Relaxed structures from a DFT study of XeF2 adsorbed on Ru(0001), with a full layer of H in fcc hollows

They can include metastable forms and reference structures, such as a clean host or a free molecule. Learned potentials proposed many of the starting structures, and made any amorphous part.

A slab (F2H16Ru64Xe), relaxed in r2SCAN+rVV10 with the first 32 atoms held:
83
Lattice="10.788 0 0 -5.394 9.3427 0 0 0 28" pbc="T T F"
Ru 0 1.557 5
Ru 2.697 1.557 5
Ru 5.394 1.557 5
Ru 8.091 1.557 5
Ru -1.349 3.893 5
Ru 1.349 3.893 5
Ru 4.045 3.893 5
Ru 6.743 3.893 5
Ru -2.697 6.229 5
Ru 0 6.229 5
Ru 2.697 6.229 5
Ru 5.394 6.229 5
Ru -4.045 8.564 5
Ru -1.349 8.564 5
Ru 1.349 8.564 5
Ru 4.045 8.564 5
Ru 1.349 0.779 7.126
Ru 4.045 0.779 7.126
Ru 6.743 0.779 7.126
Ru 9.44 0.779 7.126
Ru 0 3.114 7.126
Ru 2.697 3.114 7.126
Ru 5.394 3.114 7.126
Ru 8.091 3.114 7.126
Ru -1.349 5.45 7.126
Ru 1.349 5.45 7.126
Ru 4.045 5.45 7.126
Ru 6.743 5.45 7.126
Ru -2.697 7.786 7.126
Ru 0 7.786 7.126
Ru 2.697 7.786 7.126
Ru 5.394 7.786 7.126
Ru 0.006 1.554 9.235
Ru 2.701 1.555 9.235
Ru 5.399 1.555 9.231
Ru 8.096 1.555 9.232
Ru -1.344 3.89 9.232
Ru 1.354 3.89 9.233
Ru 4.051 3.89 9.232
Ru 6.748 3.889 9.233
Ru -2.692 6.225 9.23
Ru 0.005 6.225 9.232
Ru 2.702 6.226 9.232
Ru 5.399 6.225 9.23
Ru -4.04 8.563 9.234
Ru -1.343 8.561 9.232
Ru 1.354 8.562 9.233
Ru 4.05 8.561 9.232
Ru 1.356 0.777 11.338
Ru 4.054 0.775 11.337
Ru 6.75 0.775 11.336
Ru 9.447 0.775 11.337
Ru 0.008 3.11 11.338
Ru 2.704 3.11 11.338
Ru 5.401 3.11 11.337
Ru 8.1 3.11 11.337
Ru -1.341 5.445 11.337
Ru 1.356 5.446 11.337
Ru 4.053 5.445 11.337
Ru 6.75 5.444 11.336
Ru -2.687 7.782 11.335
Ru 0.008 7.781 11.337
Ru 2.704 7.781 11.337
Ru 5.399 7.782 11.336
H -1.335 2.327 12.376
H 4.052 2.326 12.375
H 6.753 2.33 12.373
H 1.358 2.355 12.369
H -2.688 4.666 12.375
H 0.009 4.667 12.373
H 2.708 4.667 12.374
H 5.405 4.665 12.374
H -4.037 6.999 12.36
H -1.34 7.002 12.375
H 1.358 7.003 12.373
H 4.059 7.002 12.375
H -2.666 9.327 12.362
H 0.012 9.338 12.373
H 2.705 9.338 12.372
H 5.384 9.323 12.366
F 1.385 0.887 14.583
Xe -3.869 8.365 15.311
F -3.73 6.51 16.029

A slab (F2H16Ru64Xe), relaxed in r2SCAN+rVV10 with the first 32 atoms held:
83
Lattice="10.788 0 0 -5.394 9.3427 0 0 0 28" pbc="T T F"
Ru 0 1.557 5
Ru 2.697 1.557 5
Ru 5.394 1.557 5
Ru 8.091 1.557 5
Ru -1.349 3.893 5
Ru 1.349 3.893 5
Ru 4.045 3.893 5
Ru 6.743 3.893 5
Ru -2.697 6.229 5
Ru 0 6.229 5
Ru 2.697 6.229 5
Ru 5.394 6.229 5
Ru -4.045 8.564 5
Ru -1.349 8.564 5
Ru 1.349 8.564 5
Ru 4.045 8.564 5
Ru 1.349 0.779 7.126
Ru 4.045 0.779 7.126
Ru 6.743 0.779 7.126
Ru 9.44 0.779 7.126
Ru 0 3.114 7.126
Ru 2.697 3.114 7.126
Ru 5.394 3.114 7.126
Ru 8.091 3.114 7.126
Ru -1.349 5.45 7.126
Ru 1.349 5.45 7.126
Ru 4.045 5.45 7.126
Ru 6.743 5.45 7.126
Ru -2.697 7.786 7.126
Ru 0 7.786 7.126
Ru 2.697 7.786 7.126
Ru 5.394 7.786 7.126
Ru 0.006 1.554 9.234
Ru 2.701 1.555 9.235
Ru 5.399 1.555 9.231
Ru 8.096 1.555 9.231
Ru -1.344 3.89 9.232
Ru 1.353 3.89 9.233
Ru 4.051 3.89 9.232
Ru 6.747 3.889 9.232
Ru -2.692 6.225 9.231
Ru 0.005 6.225 9.232
Ru 2.702 6.225 9.233
Ru 5.399 6.225 9.23
Ru -4.04 8.563 9.233
Ru -1.343 8.561 9.232
Ru 1.354 8.562 9.233
Ru 4.05 8.561 9.232
Ru 1.356 0.776 11.338
Ru 4.054 0.775 11.337
Ru 6.75 0.775 11.337
Ru 9.446 0.775 11.337
Ru 0.009 3.11 11.338
Ru 2.704 3.11 11.338
Ru 5.401 3.11 11.337
Ru 8.099 3.11 11.337
Ru -1.341 5.445 11.337
Ru 1.356 5.446 11.337
Ru 4.053 5.445 11.337
Ru 6.75 5.443 11.336
Ru -2.686 7.782 11.335
Ru 0.007 7.781 11.337
Ru 2.705 7.781 11.337
Ru 5.399 7.781 11.335
H -1.336 2.327 12.375
H 4.052 2.327 12.375
H 6.753 2.33 12.373
H 1.359 2.351 12.37
H -2.688 4.666 12.374
H 0.009 4.667 12.373
H 2.708 4.667 12.374
H 5.405 4.665 12.374
H -4.036 6.997 12.357
H -1.341 7.002 12.375
H 1.359 7.003 12.373
H 4.059 7.002 12.375
H -2.669 9.327 12.365
H 0.012 9.338 12.373
H 2.706 9.338 12.373
H 5.386 9.326 12.365
F 1.366 0.873 14.631
Xe -4.021 8.322 15.291
F 6.773 6.435 15.934

A slab (F2H16Ru64Xe), relaxed in r2SCAN+rVV10 with the first 32 atoms held:
83
Lattice="10.788 0 0 -5.394 9.3427 0 0 0 28" pbc="T T F"
Ru 0 1.557 5
Ru 2.697 1.557 5
Ru 5.394 1.557 5
Ru 8.091 1.557 5
Ru -1.349 3.893 5
Ru 1.349 3.893 5
Ru 4.045 3.893 5
Ru 6.743 3.893 5
Ru -2.697 6.229 5
Ru 0 6.229 5
Ru 2.697 6.229 5
Ru 5.394 6.229 5
Ru -4.045 8.564 5
Ru -1.349 8.564 5
Ru 1.349 8.564 5
Ru 4.045 8.564 5
Ru 1.349 0.779 7.126
Ru 4.045 0.779 7.126
Ru 6.743 0.779 7.126
Ru 9.44 0.779 7.126
Ru 0 3.114 7.126
Ru 2.697 3.114 7.126
Ru 5.394 3.114 7.126
Ru 8.091 3.114 7.126
Ru -1.349 5.45 7.126
Ru 1.349 5.45 7.126
Ru 4.045 5.45 7.126
Ru 6.743 5.45 7.126
Ru -2.697 7.786 7.126
Ru 0 7.786 7.126
Ru 2.697 7.786 7.126
Ru 5.394 7.786 7.126
Ru 0.006 1.555 9.233
Ru 2.703 1.554 9.232
Ru 5.399 1.554 9.233
Ru 8.096 1.554 9.232
Ru -1.343 3.89 9.232
Ru 1.353 3.89 9.234
Ru 4.051 3.89 9.234
Ru 6.748 3.89 9.232
Ru -2.692 6.226 9.231
Ru 0.005 6.226 9.232
Ru 2.702 6.225 9.234
Ru 5.399 6.225 9.233
Ru -4.04 8.562 9.23
Ru -1.343 8.562 9.233
Ru 1.353 8.562 9.229
Ru 4.051 8.562 9.231
Ru 1.357 0.774 11.338
Ru 4.053 0.775 11.338
Ru 6.75 0.774 11.336
Ru 9.447 0.775 11.338
Ru 0.008 3.11 11.338
Ru 2.705 3.111 11.339
Ru 5.401 3.111 11.338
Ru 8.099 3.11 11.337
Ru -1.34 5.445 11.337
Ru 1.357 5.445 11.339
Ru 4.053 5.442 11.337
Ru 6.75 5.444 11.338
Ru -2.689 7.782 11.337
Ru 0.009 7.782 11.337
Ru 2.701 7.783 11.335
Ru 5.403 7.783 11.331
H 4.046 7.016 12.347
H 0.01 0 12.37
H -1.339 2.328 12.374
H 1.359 2.329 12.373
H 4.056 2.333 12.375
H 6.752 2.328 12.372
H -2.688 4.666 12.374
H 0.009 4.666 12.374
H 2.696 4.658 12.374
H 5.42 4.66 12.373
H -4.033 6.996 12.367
H -1.339 7.003 12.373
H 1.365 7.002 12.376
H -2.687 9.335 12.376
H 0.01 9.338 12.373
H 2.709 9.336 12.375
F 4.235 5.728 14.718
Xe 5.06 7.473 15.258
F -4.906 9.213 15.782

A slab (F2H16Ru64Xe), relaxed in r2SCAN+rVV10 with the first 32 atoms held:
83
Lattice="10.788 0 0 -5.394 9.3427 0 0 0 28" pbc="T T F"
Ru 0 1.557 5
Ru 2.697 1.557 5
Ru 5.394 1.557 5
Ru 8.091 1.557 5
Ru -1.349 3.893 5
Ru 1.349 3.893 5
Ru 4.045 3.893 5
Ru 6.743 3.893 5
Ru -2.697 6.229 5
Ru 0 6.229 5
Ru 2.697 6.229 5
Ru 5.394 6.229 5
Ru -4.045 8.564 5
Ru -1.349 8.564 5
Ru 1.349 8.564 5
Ru 4.045 8.564 5
Ru 1.349 0.779 7.126
Ru 4.045 0.779 7.126
Ru 6.743 0.779 7.126
Ru 9.44 0.779 7.126
Ru 0 3.114 7.126
Ru 2.697 3.114 7.126
Ru 5.394 3.114 7.126
Ru 8.091 3.114 7.126
Ru -1.349 5.45 7.126
Ru 1.349 5.45 7.126
Ru 4.045 5.45 7.126
Ru 6.743 5.45 7.126
Ru -2.697 7.786 7.126
Ru 0 7.786 7.126
Ru 2.697 7.786 7.126
Ru 5.394 7.786 7.126
Ru 0.004 1.555 9.235
Ru 2.702 1.555 9.23
Ru 5.399 1.555 9.232
Ru 8.096 1.554 9.234
Ru -1.343 3.89 9.234
Ru 1.354 3.89 9.232
Ru 4.051 3.89 9.233
Ru 6.747 3.89 9.232
Ru -2.692 6.225 9.233
Ru 0.006 6.226 9.232
Ru 2.702 6.225 9.231
Ru 5.399 6.225 9.23
Ru -4.04 8.561 9.231
Ru -1.343 8.562 9.232
Ru 1.354 8.561 9.232
Ru 4.05 8.562 9.233
Ru 1.359 0.776 11.336
Ru 4.053 0.775 11.336
Ru 6.752 0.774 11.338
Ru 9.444 0.777 11.338
Ru 0.007 3.11 11.338
Ru 2.704 3.109 11.337
Ru 5.403 3.11 11.338
Ru 8.099 3.109 11.338
Ru -1.341 5.445 11.337
Ru 1.356 5.445 11.337
Ru 4.054 5.444 11.336
Ru 6.749 5.445 11.337
Ru -2.689 7.781 11.338
Ru 0.007 7.781 11.337
Ru 2.703 7.783 11.338
Ru 5.404 7.779 11.332
H -5.366 9.337 12.349
H 1.355 2.325 12.375
H 4.057 2.33 12.373
H 6.756 2.328 12.376
H -1.339 2.35 12.372
H -2.688 4.666 12.372
H 0.011 4.666 12.374
H 2.709 4.665 12.372
H 5.402 4.666 12.376
H -4.033 7.001 12.374
H -1.339 7.003 12.373
H 1.362 7.003 12.374
H 4.05 7 12.363
H -2.688 9.336 12.375
H 0.008 9.338 12.371
H 2.692 9.321 12.372
F 9.475 0.708 14.655
Xe 4.908 8.336 15.286
F 5.733 6.629 15.903

A slab (F2H16Ru64Xe), relaxed in r2SCAN+rVV10 with the first 32 atoms held:
83
Lattice="10.788 0 0 -5.394 9.3427 0 0 0 28" pbc="T T F"
Ru 0 1.557 5
Ru 2.697 1.557 5
Ru 5.394 1.557 5
Ru 8.091 1.557 5
Ru -1.349 3.893 5
Ru 1.349 3.893 5
Ru 4.045 3.893 5
Ru 6.743 3.893 5
Ru -2.697 6.229 5
Ru 0 6.229 5
Ru 2.697 6.229 5
Ru 5.394 6.229 5
Ru -4.045 8.564 5
Ru -1.349 8.564 5
Ru 1.349 8.564 5
Ru 4.045 8.564 5
Ru 1.349 0.779 7.126
Ru 4.045 0.779 7.126
Ru 6.743 0.779 7.126
Ru 9.44 0.779 7.126
Ru 0 3.114 7.126
Ru 2.697 3.114 7.126
Ru 5.394 3.114 7.126
Ru 8.091 3.114 7.126
Ru -1.349 5.45 7.126
Ru 1.349 5.45 7.126
Ru 4.045 5.45 7.126
Ru 6.743 5.45 7.126
Ru -2.697 7.786 7.126
Ru 0 7.786 7.126
Ru 2.697 7.786 7.126
Ru 5.394 7.786 7.126
Ru -0.016 1.542 9.206
Ru 2.731 1.545 9.233
Ru 5.395 1.546 9.243
Ru 8.097 1.556 9.227
Ru -1.345 3.896 9.247
Ru 1.355 3.915 9.231
Ru 4.057 3.898 9.241
Ru -2.698 6.222 9.229
Ru 0.004 6.228 9.221
Ru 2.693 6.226 9.232
Ru 5.402 6.231 9.225
Ru -4.037 8.564 9.248
Ru 1.357 8.561 9.226
Ru 4.045 8.56 9.235
Ru 6.734 3.883 9.252
Ru -1.344 8.573 9.266
H 1.324 2.322 10.504
Ru 1.35 0.7 11.337
Ru 6.755 0.772 11.329
Ru 9.453 0.788 11.344
Ru 5.397 3.119 11.305
Ru 8.09 3.11 11.342
Ru -0.057 3.154 11.337
Ru -1.346 5.441 11.334
Ru 4.056 5.431 11.337
Ru 1.346 5.464 11.346
Ru 6.745 5.457 11.342
Ru -2.705 7.782 11.344
Ru 0.015 7.769 11.337
Ru 2.704 7.793 11.336
Ru 5.4 7.766 11.343
Ru 4.074 0.802 11.369
Ru 2.74 3.117 11.356
H 8.114 0.002 12.369
H -1.33 2.311 12.406
H 6.735 2.3 12.371
H 0.037 4.667 12.405
H 5.359 4.659 12.386
H 8.089 4.669 12.372
H 2.704 4.828 12.356
H -1.336 7.041 12.372
H 1.357 7.001 12.384
H 4.054 7.006 12.363
H 6.741 6.997 12.392
H 0.137 9.246 12.35
H -2.772 9.253 12.371
H 5.369 9.34 12.376
F 2.558 2.814 13.445
F 4.165 1.227 13.583
H 3.4 1.979 13.643
Xe 0.985 0.296 15.465

A slab (F2H16Ru64Xe), relaxed in r2SCAN+rVV10 with the first 32 atoms held:
83
Lattice="10.788 0 0 -5.394 9.3427 0 0 0 28" pbc="T T F"
Ru 0 1.557 5
Ru 2.697 1.557 5
Ru 5.394 1.557 5
Ru 8.091 1.557 5
Ru -1.349 3.893 5
Ru 1.349 3.893 5
Ru 4.045 3.893 5
Ru 6.743 3.893 5
Ru -2.697 6.229 5
Ru 0 6.229 5
Ru 2.697 6.229 5
Ru 5.394 6.229 5
Ru -4.045 8.564 5
Ru -1.349 8.564 5
Ru 1.349 8.564 5
Ru 4.045 8.564 5
Ru 1.349 0.779 7.126
Ru 4.045 0.779 7.126
Ru 6.743 0.779 7.126
Ru 9.44 0.779 7.126
Ru 0 3.114 7.126
Ru 2.697 3.114 7.126
Ru 5.394 3.114 7.126
Ru 8.091 3.114 7.126
Ru -1.349 5.45 7.126
Ru 1.349 5.45 7.126
Ru 4.045 5.45 7.126
Ru 6.743 5.45 7.126
Ru -2.697 7.786 7.126
Ru 0 7.786 7.126
Ru 2.697 7.786 7.126
Ru 5.394 7.786 7.126
Ru 0.001 1.551 9.217
Ru 2.705 1.553 9.22
Ru 5.399 1.555 9.231
Ru 8.095 1.558 9.23
Ru 1.355 3.896 9.22
Ru 6.748 3.89 9.231
Ru -2.692 6.226 9.23
Ru 0.001 6.224 9.231
Ru 2.704 6.226 9.231
Ru 5.396 6.228 9.232
Ru -1.344 8.561 9.231
Ru 1.353 8.562 9.231
Ru 4.052 8.56 9.229
Ru -1.342 3.889 9.266
Ru 4.043 3.889 9.265
Ru -4.043 8.568 9.265
Ru 1.357 0.812 11.322
Ru 4.064 0.769 11.329
Ru 6.742 0.783 11.334
Ru 9.433 0.768 11.338
Ru 0.038 3.092 11.323
Ru 2.673 3.097 11.327
Ru 5.413 3.105 11.343
Ru 8.087 3.11 11.347
Ru 6.751 5.445 11.329
Ru -1.345 5.456 11.347
Ru 1.355 5.463 11.334
Ru 4.05 5.459 11.344
Ru -2.679 7.774 11.343
Ru 0 7.782 11.336
Ru 2.71 7.774 11.336
Ru 5.389 7.774 11.345
H 4.074 2.321 12.348
H 0.01 4.694 12.349
H -2.668 9.326 12.348
H 8.102 0.008 12.363
H 6.749 2.328 12.394
H 9.423 2.304 12.354
H -2.673 4.657 12.377
H 2.697 4.697 12.355
H 5.382 4.652 12.362
H -4.037 7.029 12.363
H -1.337 7.005 12.395
H 1.357 7.002 12.371
H 4.057 6.992 12.393
H 0.008 9.339 12.373
H 5.367 9.339 12.355
F 1.361 2.325 12.958
H 4.234 8.861 13.986
F 4.027 8.502 14.817
Xe 6.446 5.68 15.43

A slab (F2H16Ru64Xe), relaxed in rev-vdW-DF2 with the first 32 atoms held:
83
Lattice="10.8452 0 0 -5.4226 9.3922 0 0 0 28.1484" pbc="T T F"
Ru 0 1.565 5.027
Ru 2.711 1.565 5.027
Ru 5.423 1.565 5.027
Ru 8.134 1.565 5.027
Ru -1.356 3.914 5.027
Ru 1.356 3.914 5.027
Ru 4.066 3.914 5.027
Ru 6.779 3.914 5.027
Ru -2.711 6.262 5.027
Ru 0 6.262 5.027
Ru 2.711 6.262 5.027
Ru 5.423 6.262 5.027
Ru -4.066 8.609 5.027
Ru -1.356 8.609 5.027
Ru 1.356 8.609 5.027
Ru 4.066 8.609 5.027
Ru 1.356 0.783 7.164
Ru 4.066 0.783 7.164
Ru 6.779 0.783 7.164
Ru 9.49 0.783 7.164
Ru 0 3.131 7.164
Ru 2.711 3.131 7.164
Ru 5.423 3.131 7.164
Ru 8.134 3.131 7.164
Ru -1.356 5.479 7.164
Ru 1.356 5.479 7.164
Ru 4.066 5.479 7.164
Ru 6.779 5.479 7.164
Ru -2.711 7.827 7.164
Ru 0 7.827 7.164
Ru 2.711 7.827 7.164
Ru 5.423 7.827 7.164
Ru 0.006 1.563 9.282
Ru 2.716 1.563 9.282
Ru 5.428 1.563 9.28
Ru 8.139 1.563 9.28
Ru -1.351 3.911 9.28
Ru 1.361 3.911 9.281
Ru 4.072 3.911 9.28
Ru 6.783 3.91 9.281
Ru -2.706 6.258 9.279
Ru 0.005 6.258 9.281
Ru 2.716 6.259 9.281
Ru 5.428 6.258 9.279
Ru -4.062 8.608 9.281
Ru -1.35 8.607 9.28
Ru 1.361 8.607 9.281
Ru 4.072 8.607 9.28
Ru 1.362 0.781 11.395
Ru 4.075 0.78 11.395
Ru 6.785 0.78 11.395
Ru 9.496 0.78 11.396
Ru 0.008 3.127 11.396
Ru 2.717 3.127 11.396
Ru 5.429 3.127 11.396
Ru 8.142 3.127 11.396
Ru -1.349 5.474 11.396
Ru 1.363 5.475 11.396
Ru 4.074 5.474 11.396
Ru 6.785 5.473 11.395
Ru -2.702 7.823 11.393
Ru 0.007 7.823 11.396
Ru 2.718 7.823 11.396
Ru 5.427 7.823 11.394
H -1.344 2.341 12.442
H 4.074 2.34 12.442
H 6.788 2.343 12.44
H 1.365 2.358 12.438
H -2.703 4.691 12.442
H 0.009 4.691 12.441
H 2.721 4.692 12.441
H 5.433 4.69 12.441
H -4.058 7.038 12.43
H -1.349 7.04 12.442
H 1.365 7.04 12.44
H 4.079 7.04 12.442
H -2.688 9.379 12.433
H 0.01 9.388 12.44
H 2.719 9.388 12.44
H 5.418 9.378 12.434
F 1.346 0.892 14.776
Xe -3.972 8.374 15.451
F 6.977 6.47 16.118

A slab (F2H16Ru64Xe), relaxed in vdW-DF2 with the first 32 atoms held:
83
Lattice="11.1785 0 0 -5.5893 9.6809 0 0 0 29.0136" pbc="T T F"
Ru 0 1.613 5.181
Ru 2.795 1.613 5.181
Ru 5.589 1.613 5.181
Ru 8.384 1.613 5.181
Ru -1.398 4.034 5.181
Ru 1.398 4.034 5.181
Ru 4.191 4.034 5.181
Ru 6.987 4.034 5.181
Ru -2.795 6.455 5.181
Ru 0 6.455 5.181
Ru 2.795 6.455 5.181
Ru 5.589 6.455 5.181
Ru -4.191 8.874 5.181
Ru -1.398 8.874 5.181
Ru 1.398 8.874 5.181
Ru 4.191 8.874 5.181
Ru 1.398 0.807 7.384
Ru 4.191 0.807 7.384
Ru 6.987 0.807 7.384
Ru 9.782 0.807 7.384
Ru 0 3.227 7.384
Ru 2.795 3.227 7.384
Ru 5.589 3.227 7.384
Ru 8.384 3.227 7.384
Ru -1.398 5.647 7.384
Ru 1.398 5.647 7.384
Ru 4.191 5.647 7.384
Ru 6.987 5.647 7.384
Ru -2.795 8.068 7.384
Ru 0 8.068 7.384
Ru 2.795 8.068 7.384
Ru 5.589 8.068 7.384
Ru 5.591 1.613 9.549
Ru 8.387 1.613 9.545
Ru 0.003 1.61 9.581
Ru 2.803 1.608 9.581
Ru -1.396 4.027 9.559
Ru 1.402 4.035 9.565
Ru 4.201 4.028 9.559
Ru 6.992 4.034 9.592
Ru -2.795 6.45 9.573
Ru 5.596 6.45 9.572
Ru -0.004 6.453 9.554
Ru 2.806 6.453 9.554
Ru -4.185 8.874 9.588
Ru -1.394 8.87 9.567
Ru 1.402 8.876 9.572
Ru 4.198 8.867 9.566
Ru 1.401 0.821 11.734
Ru 6.989 0.834 11.737
Ru 0.019 3.225 11.749
Ru 8.422 3.213 11.747
Ru 1.4 5.669 11.737
Ru 6.988 5.669 11.74
Ru -0.002 8.053 11.73
Ru 2.807 8.05 11.731
Ru 4.205 0.795 11.755
Ru 9.771 0.805 11.753
Ru 2.785 3.226 11.752
Ru 5.562 3.212 11.754
Ru -1.397 5.632 11.75
Ru 4.196 5.637 11.752
Ru -2.79 8.079 11.779
Ru 5.596 8.064 11.774
H 5.622 0.023 12.745
H 8.36 0.025 12.743
H -0.007 4.871 12.742
H 2.803 4.877 12.743
H -1.354 2.376 12.792
H 4.15 2.371 12.788
H 6.99 2.466 12.772
H -2.426 4.623 12.832
H 5.214 4.62 12.83
H -1.456 7.194 12.781
H 4.233 7.199 12.781
H 1.402 7.258 12.765
H 5.144 9.426 12.839
H 1.403 2.921 12.859
H -4.181 7.945 12.901
H -2.334 9.412 12.874
F 1.399 0.845 13.754
F 6.985 5.721 13.757
Xe 5.246 8.073 16.059

A slab (F2H16Ru64Xe), relaxed in rev-vdW-DF2 with the first 32 atoms held:
83
Lattice="10.8452 0 0 -5.4226 9.3922 0 0 0 28.1484" pbc="T T F"
Ru 0 1.565 5.027
Ru 2.711 1.565 5.027
Ru 5.423 1.565 5.027
Ru 8.134 1.565 5.027
Ru -1.356 3.914 5.027
Ru 1.356 3.914 5.027
Ru 4.066 3.914 5.027
Ru 6.779 3.914 5.027
Ru -2.711 6.262 5.027
Ru 0 6.262 5.027
Ru 2.711 6.262 5.027
Ru 5.423 6.262 5.027
Ru -4.066 8.609 5.027
Ru -1.356 8.609 5.027
Ru 1.356 8.609 5.027
Ru 4.066 8.609 5.027
Ru 1.356 0.783 7.164
Ru 4.066 0.783 7.164
Ru 6.779 0.783 7.164
Ru 9.49 0.783 7.164
Ru 0 3.131 7.164
Ru 2.711 3.131 7.164
Ru 5.423 3.131 7.164
Ru 8.134 3.131 7.164
Ru -1.356 5.479 7.164
Ru 1.356 5.479 7.164
Ru 4.066 5.479 7.164
Ru 6.779 5.479 7.164
Ru -2.711 7.827 7.164
Ru 0 7.827 7.164
Ru 2.711 7.827 7.164
Ru 5.423 7.827 7.164
Ru 0.002 1.559 9.267
Ru 2.719 1.561 9.27
Ru 5.428 1.564 9.279
Ru 8.138 1.566 9.278
Ru -1.348 3.909 9.314
Ru 1.362 3.916 9.269
Ru 4.064 3.909 9.313
Ru 6.783 3.91 9.278
Ru -2.706 6.259 9.278
Ru 0.002 6.258 9.279
Ru 2.718 6.259 9.279
Ru 5.426 6.26 9.28
Ru -4.064 8.614 9.313
Ru -1.351 8.606 9.28
Ru 1.36 8.607 9.279
Ru 4.073 8.605 9.277
Ru 1.364 0.812 11.379
Ru 4.084 0.773 11.388
Ru 6.779 0.786 11.393
Ru 9.484 0.772 11.395
Ru 0.034 3.111 11.38
Ru 2.691 3.115 11.384
Ru 5.439 3.123 11.402
Ru 8.131 3.127 11.406
Ru -1.352 5.484 11.405
Ru 1.362 5.49 11.391
Ru 4.072 5.487 11.403
Ru 6.786 5.474 11.388
Ru -2.695 7.816 11.402
Ru 0 7.823 11.396
Ru 2.722 7.817 11.395
Ru 5.418 7.816 11.403
H 8.143 0.005 12.432
H 4.097 2.331 12.419
H 9.47 2.317 12.423
H -2.691 4.684 12.444
H 0.01 4.722 12.419
H 2.711 4.725 12.424
H 5.413 4.68 12.433
H 1.364 7.04 12.438
H -4.059 7.061 12.434
H -2.68 9.375 12.418
H 0.007 9.389 12.441
H 5.394 9.386 12.423
H 6.784 2.341 12.46
H -1.345 7.042 12.461
H 4.075 7.032 12.459
F 1.368 2.336 13.04
H 4.387 8.993 14.137
F 4.188 8.652 14.99
Xe 6.605 5.622 15.572

A slab (F2H16Ru64Xe), relaxed in vdW-DF2 with the first 32 atoms held:
83
Lattice="11.1785 0 0 -5.5893 9.6809 0 0 0 29.0136" pbc="T T F"
Ru 0 1.613 5.181
Ru 2.795 1.613 5.181
Ru 5.589 1.613 5.181
Ru 8.384 1.613 5.181
Ru -1.398 4.034 5.181
Ru 1.398 4.034 5.181
Ru 4.191 4.034 5.181
Ru 6.987 4.034 5.181
Ru -2.795 6.455 5.181
Ru 0 6.455 5.181
Ru 2.795 6.455 5.181
Ru 5.589 6.455 5.181
Ru -4.191 8.874 5.181
Ru -1.398 8.874 5.181
Ru 1.398 8.874 5.181
Ru 4.191 8.874 5.181
Ru 1.398 0.807 7.384
Ru 4.191 0.807 7.384
Ru 6.987 0.807 7.384
Ru 9.782 0.807 7.384
Ru 0 3.227 7.384
Ru 2.795 3.227 7.384
Ru 5.589 3.227 7.384
Ru 8.384 3.227 7.384
Ru -1.398 5.647 7.384
Ru 1.398 5.647 7.384
Ru 4.191 5.647 7.384
Ru 6.987 5.647 7.384
Ru -2.795 8.068 7.384
Ru 0 8.068 7.384
Ru 2.795 8.068 7.384
Ru 5.589 8.068 7.384
Ru 1.404 4.035 9.55
Ru 0.003 1.607 9.551
Ru 2.803 1.608 9.551
Ru 5.596 1.612 9.566
Ru 8.388 1.613 9.565
Ru -1.386 4.028 9.607
Ru 4.187 4.027 9.606
Ru 6.992 4.03 9.558
Ru -2.788 6.452 9.561
Ru 0.002 6.451 9.564
Ru 2.803 6.453 9.564
Ru 5.592 6.452 9.561
Ru -4.188 8.882 9.606
Ru -1.392 8.871 9.564
Ru 1.402 8.872 9.566
Ru 4.198 8.87 9.565
Ru 1.399 0.835 11.731
Ru 4.205 0.799 11.738
Ru 6.991 0.812 11.749
Ru 9.771 0.794 11.738
Ru 0.034 3.207 11.723
Ru 2.784 3.219 11.72
Ru 6.993 5.643 11.736
Ru 1.403 5.655 11.739
Ru -0.003 8.064 11.747
Ru 2.81 8.06 11.75
Ru 5.612 3.218 11.756
Ru 8.376 3.221 11.757
Ru -1.395 5.659 11.758
Ru 4.198 5.661 11.757
Ru -2.773 8.053 11.755
Ru 5.58 8.058 11.752
H 4.218 2.41 12.743
H 9.758 2.416 12.732
H 0.001 4.86 12.741
H -2.778 9.663 12.741
H 5.572 9.664 12.737
H 6.991 2.409 12.798
H -2.782 4.835 12.77
H 5.585 4.835 12.765
H 2.797 4.867 12.75
H -4.179 7.268 12.754
H -1.386 7.262 12.799
H 1.403 7.259 12.761
H 4.183 7.258 12.795
H 0.003 9.68 12.765
H 2.796 9.674 12.767
F 1.362 2.378 13.511
H 0.357 1.916 14.79
F -0.333 1.594 15.36
Xe 5.741 7.667 16.037
